Relaxed structures: Fm-3m Ag(100) on Pm-3m RuAl(100)

1 cell of Ag(100) on 1 of RuAl(100), with [01-1] along [010]; the film is strained by +3.2% and +3.2% in the plane and −4.4% along its normal. The learned potential PET-MAD placed the film on the substrate, for up to three pairs of terminations. DFT then relaxed up to 6 Å on each side of the interface, with the rest of the substrate held and the rest of the film rigid, and the same atoms of each slab alone.

The slab of Pm-3m RuAl(100) alone (4 Al and 4 Ru atoms), relaxed in r2SCAN+rVV10:
8
Lattice="2.9786 0 0 0 2.9786 0 0 0 24" pbc="T T F"
Al 1.49 1.49 6.945
Ru 0.001 2.977 8.211
Al 1.49 1.489 9.769
Ru 0 2.978 11.218
Al 1.489 1.489 12.693
Ru 2.978 0 14.185
Al 1.488 1.489 15.656
Ru 2.977 0 17.055

The slab of Pm-3m RuAl(100) alone (4 Al and 4 Ru atoms), relaxed in r2SCAN+rVV10:
8
Lattice="2.9786 0 0 0 2.9786 0 0 0 24" pbc="T T F"
Ru 0.003 0.002 6.948
Al 1.492 1.491 8.341
Ru 0.002 0.001 9.813
Al 1.49 1.49 11.306
Ru 0 0 12.77
Al 1.49 1.489 14.245
Ru 0 0 15.806
Al 1.49 1.489 17.045
